Relaxed structures from a DFT study of these cases:
- trichloro(cyclopentadienyl)hafnium adsorbed on a full inhibitor layer of acetylacetone (enol) (bound by Hacac → C5H7O2* + ½ H2; 2.7 per nm²) on bare Cu(111)
- the reaction [C5H7O2]* + HfCpCl3 → Cl* + [C5H7O2]Hf(C5H5)Cl2* (HfCpCl3 = trichloro(cyclopentadienyl)hafnium) at a full inhibitor layer of acetylacetone (enol) (bound by Hacac → C5H7O2* + ½ H2; 2.7 per nm²) on bare Cu(111)
- the reaction HfCpCl3 → HfCl3* + C5H5* (HfCpCl3 = trichloro(cyclopentadienyl)hafnium) at a full inhibitor layer of acetylacetone (enol) (bound by Hacac → C5H7O2* + ½ H2; 2.7 per nm²) on bare Cu(111)
- the reaction HfCpCl3 → Hf(C5H5)Cl2* + Cl* (HfCpCl3 = trichloro(cyclopentadienyl)hafnium) at a full inhibitor layer of acetylacetone (enol) (bound by Hacac → C5H7O2* + ½ H2; 2.7 per nm²) on bare Cu(111)
- trichloro(cyclopentadienyl)hafnium adsorbed on a full inhibitor layer of acetylacetone (enol) (bound by Hacac → C5H7O2* + ½ H2; 2.7 per nm²), less one molecule per cell, on bare Cu(111)
- the reaction HfCpCl3 → Hf(C5H5)Cl2* + Cl* (HfCpCl3 = trichloro(cyclopentadienyl)hafnium) at a full inhibitor layer of acetylacetone (enol) (bound by Hacac → C5H7O2* + ½ H2; 2.7 per nm²), less one molecule per cell, on bare Cu(111)

They can include metastable forms and reference structures, such as a clean host or a free molecule. Learned potentials proposed many of the starting structures, and made any amorphous part.

A slab (C25Cl3Cu108H33HfO8), relaxed in r2SCAN+rVV10 with the first 54 atoms held:
178
Lattice="13.0813 0 0 -6.5407 11.3288 0 0 0 30" pbc="T T F"
Cu 2.907 0 6
Cu 7.267 0 6
Cu 11.628 0 6
Cu 0.727 1.259 6
Cu 5.087 1.259 6
Cu 9.448 1.259 6
Cu -1.454 2.518 6
Cu 2.907 2.518 6
Cu 7.267 2.518 6
Cu 0.727 3.776 6
Cu 5.087 3.776 6
Cu 9.448 3.776 6
Cu -1.454 5.035 6
Cu 2.907 5.035 6
Cu 7.267 5.035 6
Cu -3.634 6.294 6
Cu 0.727 6.294 6
Cu 5.087 6.294 6
Cu -1.454 7.553 6
Cu 2.907 7.553 6
Cu 7.267 7.553 6
Cu -3.634 8.811 6
Cu 0.727 8.811 6
Cu 5.087 8.811 6
Cu -5.814 10.07 6
Cu -1.453 10.07 6
Cu 2.907 10.07 6
Cu 1.454 0 8.056
Cu 5.814 0 8.056
Cu 10.174 0 8.056
Cu -0.727 1.259 8.056
Cu 3.634 1.259 8.056
Cu 7.994 1.259 8.056
Cu 1.454 2.518 8.056
Cu 5.814 2.518 8.056
Cu 10.174 2.518 8.056
Cu -0.727 3.776 8.056
Cu 3.634 3.776 8.056
Cu 7.994 3.776 8.056
Cu -2.907 5.035 8.056
Cu 1.454 5.035 8.056
Cu 5.814 5.035 8.056
Cu -0.727 6.294 8.056
Cu 3.634 6.294 8.056
Cu 7.994 6.294 8.056
Cu -2.907 7.553 8.056
Cu 1.454 7.553 8.056
Cu 5.814 7.553 8.056
Cu -5.087 8.811 8.056
Cu -0.727 8.811 8.056
Cu 3.634 8.811 8.056
Cu -2.907 10.07 8.056
Cu 1.454 10.07 8.056
Cu 5.814 10.07 8.056
Cu 2.186 1.243 10.09
Cu 6.537 1.251 10.097
Cu 10.902 1.253 10.114
Cu -0.027 2.508 10.087
Cu 4.355 2.508 10.097
Cu 8.724 2.505 10.102
Cu 2.177 3.767 10.074
Cu 6.529 3.76 10.126
Cu 10.894 3.758 10.12
Cu -0.016 5.035 10.118
Cu 4.353 5.008 10.092
Cu 8.711 5.023 10.122
Cu -2.209 6.267 10.127
Cu 2.171 6.3 10.14
Cu 6.542 6.27 10.09
Cu -0.002 7.52 10.095
Cu 4.335 7.547 10.087
Cu 8.724 7.542 10.115
Cu -2.185 8.817 10.116
Cu 2.181 8.783 10.091
Cu 6.544 8.804 10.084
Cu -4.371 10.056 10.096
Cu -0.031 10.053 10.094
Cu 4.354 10.075 10.088
Cu -2.191 11.302 10.117
Cu 2.177 11.32 10.08
Cu 6.532 11.311 10.114
Cu 2.899 0.044 12.119
Cu 5.083 1.238 12.093
Cu 9.427 1.181 12.123
Cu 0.726 1.258 12.089
Cu 7.241 2.409 12.128
Cu 2.877 2.51 12.132
Cu 0.749 3.742 12.077
Cu 9.45 3.749 12.108
Cu 2.893 5.014 12.099
Cu 7.193 5.076 12.149
Cu 5.053 6.285 12.072
Cu -1.45 7.546 12.098
Cu 7.208 7.557 12.089
Cu -3.614 8.777 12.127
Cu 0.725 8.788 12.068
Cu 5.081 8.806 12.09
Cu 2.892 10.03 12.085
Cu 0.742 11.279 12.097
Cu -1.41 2.478 12.17
Cu 5.039 3.772 12.167
Cu -1.448 5.071 12.166
Cu 0.717 6.258 12.206
Cu 9.431 6.306 12.207
Cu 7.234 10.049 12.158
Cu -1.44 10.051 12.237
Cu 5.097 11.263 12.172
Cu 2.925 7.563 12.254
O 7.878 3.692 13.592
O -2.015 3.884 13.741
O -4.284 10.101 13.665
O 10.798 1.175 13.816
O 8.526 6.399 14.095
O -1.419 10.538 14.208
O 0.974 6.098 14.341
Cl 4.524 2.855 14.447
C 2.728 7.664 14.6
C 1.351 7.247 14.671
H 2.931 8.723 14.723
H 8.262 1.515 14.801
H 5.903 6.714 14.764
H 5.239 8.367 14.772
C 7.914 3.598 14.888
H 0.933 3.841 14.88
C 3.783 6.811 14.909
H 0.566 9.233 14.857
C -4.332 10.285 14.95
C -1.946 3.804 15.022
H -0.65 7.943 14.991
C 10.853 1.341 15.089
O 3.646 5.539 15.079
H -6.175 11.292 15.098
C 5.135 7.365 15.187
C 0.374 8.227 15.235
H 6.777 9.545 15.159
H 2.211 1.538 15.272
H -2.32 5.866 15.285
C 8.368 6.019 15.295
H 6.676 1.976 15.394
C 7.737 2.23 15.442
C -1.874 10.616 15.375
C -5.709 10.389 15.512
H 4.606 10.592 15.456
H -0.677 5.386 15.568
C 11.037 2.583 15.7
C 8.087 4.7 15.709
C -1.713 5.085 15.743
C 1.252 3.456 15.838
C -3.229 10.448 15.761
C 10.65 0.112 15.925
H 3.038 11.21 15.948
C 1.933 2.235 16.045
H 0.101 10.995 16.128
H -3.692 7.687 16.153
H 5.263 7.388 16.276
H 7.649 7.735 16.33
H 0.503 8.251 16.323
C 8.514 7.069 16.362
H 8.07 2.151 16.475
Hf 3.529 4.101 16.5
C -0.923 10.966 16.49
H -5.729 10.445 16.6
H 11.095 2.608 16.78
H 8.03 4.52 16.774
H -1.911 5.014 16.812
H -3.434 10.564 16.818
H 10.997 0.236 16.95
H 5.362 0.62 16.897
C 1.148 4.108 17.089
H 0.728 5.084 17.271
H -1.007 10.247 17.309
C 2.244 2.126 17.42
H 8.581 6.642 17.361
Cl 5.355 3.161 17.733
H 2.803 1.331 17.887
Cl 3.549 6.007 18.01
C 1.766 3.287 18.066
H 1.895 3.538 19.108

A slab (C25Cl3Cu108H33HfO8), relaxed in r2SCAN+rVV10 with the first 54 atoms held:
178
Lattice="13.0813 0 0 -6.5407 11.3288 0 0 0 30" pbc="T T F"
Cu 2.907 0 6
Cu 7.267 0 6
Cu 11.628 0 6
Cu 0.727 1.259 6
Cu 5.087 1.259 6
Cu 9.448 1.259 6
Cu -1.454 2.518 6
Cu 2.907 2.518 6
Cu 7.267 2.518 6
Cu 0.727 3.776 6
Cu 5.087 3.776 6
Cu 9.448 3.776 6
Cu -1.454 5.035 6
Cu 2.907 5.035 6
Cu 7.267 5.035 6
Cu -3.634 6.294 6
Cu 0.727 6.294 6
Cu 5.087 6.294 6
Cu -1.454 7.553 6
Cu 2.907 7.553 6
Cu 7.267 7.553 6
Cu -3.634 8.811 6
Cu 0.727 8.811 6
Cu 5.087 8.811 6
Cu -5.814 10.07 6
Cu -1.453 10.07 6
Cu 2.907 10.07 6
Cu 1.454 0 8.056
Cu 5.814 0 8.056
Cu 10.174 0 8.056
Cu -0.727 1.259 8.056
Cu 3.634 1.259 8.056
Cu 7.994 1.259 8.056
Cu 1.454 2.518 8.056
Cu 5.814 2.518 8.056
Cu 10.174 2.518 8.056
Cu -0.727 3.776 8.056
Cu 3.634 3.776 8.056
Cu 7.994 3.776 8.056
Cu -2.907 5.035 8.056
Cu 1.454 5.035 8.056
Cu 5.814 5.035 8.056
Cu -0.727 6.294 8.056
Cu 3.634 6.294 8.056
Cu 7.994 6.294 8.056
Cu -2.907 7.553 8.056
Cu 1.454 7.553 8.056
Cu 5.814 7.553 8.056
Cu -5.087 8.811 8.056
Cu -0.727 8.811 8.056
Cu 3.634 8.811 8.056
Cu -2.907 10.07 8.056
Cu 1.454 10.07 8.056
Cu 5.814 10.07 8.056
Cu 8.721 0.002 10.112
Cu 2.182 1.234 10.083
Cu 6.54 1.252 10.101
Cu 10.883 1.256 10.111
Cu -0.018 2.512 10.085
Cu 4.36 2.513 10.097
Cu 8.717 2.498 10.136
Cu 2.187 3.771 10.09
Cu 6.533 3.766 10.126
Cu 10.887 3.764 10.116
Cu -0.019 5.017 10.097
Cu 4.356 5.022 10.102
Cu 8.711 5.018 10.107
Cu -2.188 6.264 10.108
Cu 2.187 6.276 10.1
Cu 6.531 6.279 10.114
Cu 0.006 7.537 10.072
Cu 4.356 7.532 10.098
Cu 8.711 7.547 10.098
Cu -2.182 8.807 10.117
Cu 2.172 8.802 10.077
Cu 6.538 8.804 10.119
Cu -4.376 10.056 10.104
Cu -0.032 10.052 10.114
Cu 4.344 10.063 10.078
Cu -2.193 11.291 10.117
Cu 6.536 11.309 10.094
Cu 2.897 0.023 12.132
Cu 5.059 1.231 12.106
Cu 0.709 1.269 12.085
Cu -1.41 2.458 12.136
Cu 2.872 2.488 12.115
Cu 5.029 3.713 12.146
Cu 0.749 3.762 12.11
Cu 9.44 3.761 12.123
Cu 7.224 5.044 12.122
Cu -3.564 6.319 12.112
Cu 0.733 6.273 12.119
Cu 5.042 6.335 12.15
Cu -1.412 7.526 12.096
Cu 2.873 7.553 12.125
Cu 7.22 7.597 12.141
Cu -3.598 8.797 12.111
Cu 0.737 8.782 12.106
Cu 5.046 8.811 12.128
Cu 2.892 10.016 12.118
Cu 0.714 11.278 12.113
Cu 5.082 11.284 12.097
Cu 9.447 1.19 12.199
Cu 7.204 2.404 12.168
Cu -1.411 5.044 12.187
Cu 2.863 5.022 12.164
Cu 7.203 10.071 12.173
Cu -1.434 10.057 12.263
O 7.814 3.652 13.667
O 10.931 3.669 13.674
O 8.154 6.361 13.673
O -4.518 10.177 13.704
Cl 4.7 5.035 14.058
O 9.806 1.031 14.156
O -1.774 9.97 14.248
H -0.053 7.246 14.522
H 0.262 0.618 14.777
C 7.711 3.797 14.941
C 8.301 6.203 14.948
C -4.555 10.719 14.887
C -2.02 3.632 14.966
H 0.56 8.84 14.95
H 2.302 3.78 15.06
H 2.927 8.483 15.139
H -0.418 4.968 15.237
H -1.991 5.734 15.185
H 6.476 10.276 15.198
C 10.238 1.283 15.312
H -3.456 7.83 15.258
H 5.332 8.055 15.266
C -2.099 10.61 15.287
H 7.723 1.73 15.387
H 6.142 2.475 15.357
C 0.304 7.864 15.358
C -5.911 11.102 15.378
C -1.456 4.864 15.575
C 8.051 4.992 15.589
H 7.951 8.188 15.606
C -3.423 10.958 15.644
C 10.773 2.518 15.744
C 7.177 2.626 15.684
C 8.717 7.416 15.711
H -0.067 11.105 15.701
C 2.758 7.648 15.809
H 4.167 10.639 15.932
C 2.401 3.345 16.046
C 1.461 7.195 16.008
H -0.524 7.949 16.065
C -1.002 10.983 16.249
C 10.133 0.16 16.31
C 5.226 7.598 16.253
H 0.628 0.059 16.428
H 5.949 6.793 16.375
H 2.554 11.153 16.376
H 4.563 3.612 16.478
C 3.848 7.06 16.457
H 2.978 0.137 16.59
H 0.311 2.788 16.57
H -1.464 4.864 16.664
H 8.084 4.98 16.67
O 1.179 6.181 16.748
H 5.297 0.563 16.801
H 10.983 2.614 16.802
C 1.356 2.822 16.839
H 7.205 2.753 16.765
C 3.602 3.237 16.788
H 8.887 7.212 16.767
H 5.428 8.355 17.02
H -0.863 10.179 16.979
H 10.493 0.429 17.302
O 3.735 6.088 17.274
C 3.3 2.634 18.033
Hf 2.169 4.867 18.022
C 1.91 2.381 18.068
H 3.995 2.459 18.84
H 1.358 1.982 18.905
Cl 0.024 4.836 19.133
Cl 3.298 5.199 20.088

A slab (C20Cu108H28O8), relaxed in r2SCAN+rVV10 with the first 54 atoms held:
164
Lattice="13.0813 0 0 -6.5407 11.3288 0 0 0 25" pbc="T T F"
Cu 2.907 0 6
Cu 7.267 0 6
Cu 11.628 0 6
Cu 0.727 1.259 6
Cu 5.087 1.259 6
Cu 9.448 1.259 6
Cu -1.454 2.518 6
Cu 2.907 2.518 6
Cu 7.267 2.518 6
Cu 0.727 3.776 6
Cu 5.087 3.776 6
Cu 9.448 3.776 6
Cu -1.454 5.035 6
Cu 2.907 5.035 6
Cu 7.267 5.035 6
Cu -3.634 6.294 6
Cu 0.727 6.294 6
Cu 5.087 6.294 6
Cu -1.454 7.553 6
Cu 2.907 7.553 6
Cu 7.267 7.553 6
Cu -3.634 8.811 6
Cu 0.727 8.811 6
Cu 5.087 8.811 6
Cu -5.814 10.07 6
Cu -1.453 10.07 6
Cu 2.907 10.07 6
Cu 1.454 0 8.056
Cu 5.814 0 8.056
Cu 10.174 0 8.056
Cu -0.727 1.259 8.056
Cu 3.634 1.259 8.056
Cu 7.994 1.259 8.056
Cu 1.454 2.518 8.056
Cu 5.814 2.518 8.056
Cu 10.174 2.518 8.056
Cu -0.727 3.776 8.056
Cu 3.634 3.776 8.056
Cu 7.994 3.776 8.056
Cu -2.907 5.035 8.056
Cu 1.454 5.035 8.056
Cu 5.814 5.035 8.056
Cu -0.727 6.294 8.056
Cu 3.634 6.294 8.056
Cu 7.994 6.294 8.056
Cu -2.907 7.553 8.056
Cu 1.454 7.553 8.056
Cu 5.814 7.553 8.056
Cu -5.087 8.811 8.056
Cu -0.727 8.811 8.056
Cu 3.634 8.811 8.056
Cu -2.907 10.07 8.056
Cu 1.454 10.07 8.056
Cu 5.814 10.07 8.056
Cu 10.868 1.245 10.1
Cu 2.172 1.252 10.067
Cu 6.537 1.255 10.091
Cu -0.008 2.506 10.063
Cu 4.359 2.509 10.092
Cu 8.713 2.509 10.128
Cu 2.183 3.774 10.09
Cu 6.537 3.777 10.116
Cu 10.897 3.768 10.095
Cu -0.009 5.032 10.133
Cu 4.361 5.029 10.14
Cu 8.714 5.017 10.131
Cu -2.193 6.264 10.111
Cu 2.175 6.274 10.107
Cu 6.53 6.265 10.125
Cu 0.011 7.529 10.092
Cu 4.356 7.52 10.109
Cu -4.355 7.559 10.118
Cu -2.199 8.801 10.127
Cu 2.182 8.79 10.082
Cu 6.53 8.811 10.086
Cu -4.374 10.047 10.125
Cu -0.029 10.052 10.089
Cu 4.346 10.063 10.07
Cu -2.187 11.295 10.093
Cu 2.17 11.327 10.102
Cu 6.54 11.306 10.102
Cu 2.892 0.049 12.072
Cu 5.059 1.214 12.106
Cu 0.724 1.253 12.108
Cu -1.406 2.447 12.069
Cu 7.225 2.441 12.119
Cu 2.888 2.491 12.138
Cu 0.738 3.724 12.094
Cu 5.029 3.715 12.148
Cu 9.491 3.7 12.132
Cu -3.578 6.338 12.126
Cu -1.412 7.513 12.086
Cu 2.888 7.569 12.121
Cu 7.214 7.577 12.059
Cu 0.721 8.82 12.08
Cu 5.045 8.832 12.088
Cu 2.893 10.045 12.115
Cu 0.699 11.285 12.113
Cu 5.068 11.305 12.107
Cu 9.433 1.197 12.201
Cu -1.418 5.013 12.195
Cu 2.894 4.97 12.152
Cu 7.28 5.015 12.171
Cu 0.716 6.277 12.193
Cu 5.055 6.309 12.212
Cu -3.626 8.844 12.239
Cu -1.439 10.06 12.201
Cu 7.216 10.081 12.179
O 6.67 3.75 13.717
O 8.342 5.985 13.754
O 2.129 6.405 13.821
O 10.745 4.02 13.862
O -2.348 9.323 14.007
O -5.138 9.529 13.992
O 9.041 1.735 14.11
O 5.022 6.236 14.193
H 0.373 8.134 14.585
H 0.287 3.879 14.711
H 0.241 0.613 14.783
C -1.786 3.474 14.889
C 2.247 7.154 14.867
C 6.968 3.707 14.966
C 8.536 5.641 14.971
C -2.475 10.057 15.046
C -4.947 10.329 14.969
H -0.419 10.614 15.05
C 9.809 1.47 15.086
H -2.656 6.581 15.13
C 4.744 7.016 15.148
H 3.248 10.681 15.06
H 6.583 1.662 15.265
H -0.655 5.22 15.33
H 6.635 7.96 15.297
C -0.54 4.138 15.389
C 0.983 7.744 15.41
H 6.051 10.481 15.423
C 10.854 2.305 15.515
C 3.45 7.451 15.501
C -3.689 10.545 15.544
C -6.132 11.098 15.468
H 5.224 2.711 15.639
C 7.86 4.583 15.588
C 6.309 2.611 15.735
C -3.564 6.474 15.732
C 9.58 0.155 15.779
C -1.21 10.405 15.776
H 0.393 6.965 15.902
H -3.971 7.484 15.852
C 5.901 7.51 15.972
H 8.525 0.065 16.05
H 1.182 8.539 16.126
H 11.426 1.976 16.373
H -0.272 3.832 16.4
H 3.382 8.105 16.36
H -0.895 9.537 16.363
H -3.642 11.201 16.404
H 0.558 0.166 16.473
H 6.387 6.658 16.453
H -1.339 11.25 16.45
H 8.072 4.406 16.634
H 10.204 0.02 16.662
H -3.326 6.056 16.71
H 5.603 8.234 16.73
H 6.591 2.6 16.787

A slab (C20Cl3Cu108H26HfO6), relaxed in r2SCAN+rVV10 with the first 54 atoms held:
164
Lattice="13.0813 0 0 -6.5407 11.3288 0 0 0 25" pbc="T T F"
Cu 2.907 0 6
Cu 7.267 0 6
Cu 11.628 0 6
Cu 0.727 1.259 6
Cu 5.087 1.259 6
Cu 9.448 1.259 6
Cu -1.454 2.518 6
Cu 2.907 2.518 6
Cu 7.267 2.518 6
Cu 0.727 3.776 6
Cu 5.087 3.776 6
Cu 9.448 3.776 6
Cu -1.454 5.035 6
Cu 2.907 5.035 6
Cu 7.267 5.035 6
Cu -3.634 6.294 6
Cu 0.727 6.294 6
Cu 5.087 6.294 6
Cu -1.454 7.553 6
Cu 2.907 7.553 6
Cu 7.267 7.553 6
Cu -3.634 8.811 6
Cu 0.727 8.811 6
Cu 5.087 8.811 6
Cu -5.814 10.07 6
Cu -1.453 10.07 6
Cu 2.907 10.07 6
Cu 1.454 0 8.056
Cu 5.814 0 8.056
Cu 10.174 0 8.056
Cu -0.727 1.259 8.056
Cu 3.634 1.259 8.056
Cu 7.994 1.259 8.056
Cu 1.454 2.518 8.056
Cu 5.814 2.518 8.056
Cu 10.174 2.518 8.056
Cu -0.727 3.776 8.056
Cu 3.634 3.776 8.056
Cu 7.994 3.776 8.056
Cu -2.907 5.035 8.056
Cu 1.454 5.035 8.056
Cu 5.814 5.035 8.056
Cu -0.727 6.294 8.056
Cu 3.634 6.294 8.056
Cu 7.994 6.294 8.056
Cu -2.907 7.553 8.056
Cu 1.454 7.553 8.056
Cu 5.814 7.553 8.056
Cu -5.087 8.811 8.056
Cu -0.727 8.811 8.056
Cu 3.634 8.811 8.056
Cu -2.907 10.07 8.056
Cu 1.454 10.07 8.056
Cu 5.814 10.07 8.056
Cu 2.165 1.241 10.117
Cu 6.542 1.258 10.098
Cu 10.884 1.252 10.115
Cu -0.009 2.507 10.097
Cu 4.349 2.501 10.067
Cu 8.717 2.496 10.133
Cu 2.171 3.777 10.093
Cu 6.541 3.763 10.087
Cu 10.892 3.767 10.127
Cu -0.002 5.033 10.09
Cu 4.345 5.016 10.074
Cu 8.71 5.027 10.118
Cu -2.204 6.278 10.122
Cu 2.18 6.283 10.093
Cu 6.538 6.29 10.115
Cu -0.005 7.53 10.078
Cu 4.329 7.536 10.085
Cu -2.199 8.81 10.116
Cu 2.174 8.791 10.097
Cu 6.54 8.797 10.083
Cu -0.015 10.049 10.104
Cu -4.363 10.053 10.102
Cu 4.35 10.068 10.102
Cu -2.186 11.307 10.092
Cu 2.185 11.322 10.119
Cu 6.534 11.326 10.11
Cu 8.718 7.536 10.157
Cu 2.897 0.046 12.128
Cu 5.072 1.274 12.096
Cu 2.912 2.528 12.125
Cu 7.2 2.459 12.144
Cu -1.458 2.552 12.116
Cu 0.767 3.781 12.112
Cu 5.025 3.763 12.087
Cu 9.497 3.755 12.132
Cu -1.417 5.03 12.14
Cu 7.182 5.048 12.12
Cu 0.76 6.312 12.141
Cu 5.043 6.256 12.103
Cu -1.417 7.536 12.085
Cu 0.703 8.785 12.138
Cu 5.054 8.769 12.064
Cu 2.874 10.022 12.13
Cu 7.245 10.074 12.095
Cu 5.061 11.247 12.126
Cu 0.703 11.304 12.104
Cu 9.444 1.203 12.209
Cu 0.773 1.275 12.165
Cu 2.895 5.038 12.187
Cu 9.451 6.25 12.214
Cu 2.881 7.486 12.203
Cu 7.182 7.496 12.169
Cu -3.602 8.763 12.152
Cu -1.398 10.078 12.176
O 12.314 1.228 13.62
O 7.972 3.742 13.588
O 7.875 8.742 13.702
O -2.854 10.095 13.711
O 9.447 1.019 14.204
O -3.509 6.12 14.205
Cl 3.173 8.746 14.387
Cl -0.213 5.084 14.456
H 3.129 3.781 14.807
Hf 1.781 6.625 14.77
C 12.368 1.194 14.922
H 5.782 3.111 14.904
C 7.779 3.789 14.876
H 4.825 5.847 14.888
C 7.958 8.834 14.983
C -3.034 10.172 14.981
H 1.329 0.655 15.126
H 6.974 1.834 15.064
H 1.019 2.383 15.107
C 9.926 0.757 15.333
H 4.424 0.698 15.382
C 6.735 2.853 15.385
C 9.382 5.67 15.358
H 5.913 8.484 15.411
C 0.646 1.428 15.492
C 3.078 4.61 15.501
C 3.978 5.702 15.546
H 6.941 7.061 15.53
H -1.03 10.648 15.483
C -4.112 9.555 15.625
C 11.282 0.92 15.726
C 8.467 4.637 15.717
C -2.038 10.99 15.733
Cl 0.25 8.145 15.821
C 6.891 8.132 15.756
H 1.608 11.054 15.914
H -2.34 7.136 16.125
C 8.961 0.275 16.389
H 6.616 2.897 16.467
C 2.089 4.821 16.492
C -2.919 6.291 16.486
H 0.653 1.434 16.582
C 3.541 6.584 16.561
H 1.247 4.18 16.693
H -4.155 9.624 16.704
H 11.486 0.807 16.784
H 8.298 4.503 16.779
H 3.999 7.525 16.823
H 6.982 8.279 16.832
H -2.187 10.956 16.811
H 8.537 1.138 16.912
H -2.233 5.545 16.9
C 2.371 6.043 17.142
H 2.91 10.968 17.126
H -3.585 6.604 17.294
H 1.778 6.499 17.919

A slab (C20Cl3Cu108H26HfO6), relaxed in r2SCAN+rVV10 with the first 54 atoms held:
164
Lattice="13.0813 0 0 -6.5407 11.3288 0 0 0 25" pbc="T T F"
Cu 2.907 0 6
Cu 7.267 0 6
Cu 11.628 0 6
Cu 0.727 1.259 6
Cu 5.087 1.259 6
Cu 9.448 1.259 6
Cu -1.454 2.518 6
Cu 2.907 2.518 6
Cu 7.267 2.518 6
Cu 0.727 3.776 6
Cu 5.087 3.776 6
Cu 9.448 3.776 6
Cu -1.454 5.035 6
Cu 2.907 5.035 6
Cu 7.267 5.035 6
Cu -3.634 6.294 6
Cu 0.727 6.294 6
Cu 5.087 6.294 6
Cu -1.454 7.553 6
Cu 2.907 7.553 6
Cu 7.267 7.553 6
Cu -3.634 8.811 6
Cu 0.727 8.811 6
Cu 5.087 8.811 6
Cu -5.814 10.07 6
Cu -1.453 10.07 6
Cu 2.907 10.07 6
Cu 1.454 0 8.056
Cu 5.814 0 8.056
Cu 10.174 0 8.056
Cu -0.727 1.259 8.056
Cu 3.634 1.259 8.056
Cu 7.994 1.259 8.056
Cu 1.454 2.518 8.056
Cu 5.814 2.518 8.056
Cu 10.174 2.518 8.056
Cu -0.727 3.776 8.056
Cu 3.634 3.776 8.056
Cu 7.994 3.776 8.056
Cu -2.907 5.035 8.056
Cu 1.454 5.035 8.056
Cu 5.814 5.035 8.056
Cu -0.727 6.294 8.056
Cu 3.634 6.294 8.056
Cu 7.994 6.294 8.056
Cu -2.907 7.553 8.056
Cu 1.454 7.553 8.056
Cu 5.814 7.553 8.056
Cu -5.087 8.811 8.056
Cu -0.727 8.811 8.056
Cu 3.634 8.811 8.056
Cu -2.907 10.07 8.056
Cu 1.454 10.07 8.056
Cu 5.814 10.07 8.056
Cu 13.064 0.009 10.09
Cu 10.885 1.244 10.115
Cu 2.157 1.25 10.092
Cu 6.539 1.257 10.098
Cu -0.009 2.514 10.114
Cu 4.361 2.518 10.103
Cu 8.719 2.498 10.132
Cu 2.161 3.771 10.103
Cu 6.529 3.759 10.121
Cu 10.892 3.769 10.131
Cu 0.002 5.028 10.091
Cu 4.371 4.999 10.116
Cu 8.704 5.019 10.081
Cu -2.168 6.277 10.091
Cu 2.185 6.278 10.062
Cu 6.547 6.295 10.117
Cu 4.337 7.536 10.078
Cu 0 7.556 10.091
Cu 8.712 7.558 10.123
Cu -2.2 8.8 10.137
Cu 2.159 8.795 10.1
Cu 6.531 8.789 10.09
Cu -4.361 10.044 10.1
Cu -0.02 10.032 10.132
Cu 4.361 10.065 10.095
Cu -2.18 11.305 10.087
Cu 2.18 11.322 10.106
Cu 2.875 0.02 12.079
Cu 5.06 1.228 12.096
Cu 7.211 2.437 12.144
Cu 2.892 2.503 12.106
Cu 11.593 2.536 12.106
Cu 9.471 3.793 12.138
Cu 2.898 5.038 12.113
Cu 7.223 5.076 12.104
Cu -3.587 6.274 12.056
Cu 0.774 6.325 12.099
Cu 5.062 6.289 12.105
Cu -1.403 7.501 12.117
Cu 2.909 7.505 12.146
Cu 5.056 8.774 12.113
Cu 2.908 10.015 12.094
Cu 7.246 10.057 12.059
Cu 5.063 11.23 12.144
Cu 0.704 11.301 12.089
Cu 0.761 1.247 12.166
Cu 9.44 1.202 12.192
Cu 0.761 3.784 12.153
Cu 5.054 3.773 12.246
Cu -1.437 5.038 12.171
Cu 7.208 7.545 12.2
Cu -3.651 8.787 12.199
Cu 0.735 8.78 12.239
Cu -1.454 10.088 12.195
O 12.318 1.24 13.632
O 7.973 3.816 13.593
O 8.331 7.82 13.898
O -2.502 9.439 13.85
O 9.439 1.201 14.174
O 5.169 3.265 14.235
Cl -0.223 4.506 14.313
H 4.061 6.979 14.601
Cl 1.075 9.299 14.588
H 3.028 4.515 14.734
H 9.576 5.519 14.83
Hf 0.895 6.819 14.769
C 12.358 1.164 14.932
C 8.009 4.089 14.869
H 4.563 0.382 15.013
C 8.111 8.4 15.019
C -2.918 9.814 15
H 1.205 0.312 15.141
H 6.01 8.555 15.074
H 1.178 2.068 15.151
H 10.107 3.882 15.156
C 9.873 1.044 15.338
C 3.34 6.636 15.331
C 5.644 3.409 15.389
C 9.313 4.603 15.374
C 2.791 5.334 15.4
C 0.65 1.181 15.515
C -4.088 9.321 15.594
C 11.239 1.044 15.733
C 6.935 3.901 15.715
H 6.624 7.015 15.666
C 6.803 8.094 15.679
C -2.102 10.857 15.692
H -1.104 10.453 15.882
H 7.852 0.838 16.003
Cl -1.149 7.183 15.951
H 3.823 2.619 16.203
C 8.849 0.876 16.436
H 9.298 4.82 16.441
C 2.759 7.41 16.362
C 1.876 5.305 16.48
H 2.952 8.454 16.548
H 0.646 1.168 16.605
C 4.771 3.017 16.558
H -4.351 9.718 16.566
H -2.552 11.187 16.627
H 6.74 8.476 16.697
H 11.421 0.959 16.798
H 7.122 4.077 16.767
H 1.271 4.462 16.776
H 2.499 11.291 17.003
H 8.91 1.714 17.136
C 1.854 6.589 17.073
H 5.277 2.268 17.172
H 4.58 3.886 17.194
H 1.225 6.896 17.893
